Relaxed crystal structures

Li3Mn2O5 (P-1), relaxed in r2SCAN+U:
{"group": "P-1", "cell": {"a": 5.021, "b": 5.679, "c": 6.588, "alpha": 77.52, "beta": 105.78, "gamma": 106.99}, "sites": [["Mn", "2i", 0.7935, 0.0536, 0.5946], ["Mn", "2i", -0.0006, 0.747, -0.0001], ["Li", "2i", 0.3947, 0.1578, 0.8013], ["Li", "2i", 0.6162, 0.362, 0.2053], ["Li", "2i", 0.7831, 0.543, 0.5993], ["O", "2i", 0.0692, 0.85, 0.7103], ["O", "2i", 0.7294, 0.9509, 0.9192], ["O", "2i", 0.0692, 0.3309, 0.7159], ["O", "2i", 0.4988, 0.7697, 0.5019], ["O", "2i", 0.7301, 0.4505, 0.9208]]}

Ca5Mn4O9 (I4/mmm), relaxed in r2SCAN+U:
{"group": "I4/mmm", "cell": {"a": 9.808, "c": 4.681}, "sites": [["Ca", "2a", 0, 0, 0], ["Ca", "8i", 0.3301, 0, 0], ["Mn", "8h", 0.3329, 0.3329, 0], ["O", "2b", 0, 0, 0.5], ["O", "8h", 0.1712, 0.1712, 0], ["O", "8j", 0.1762, 0.5, 0]]}
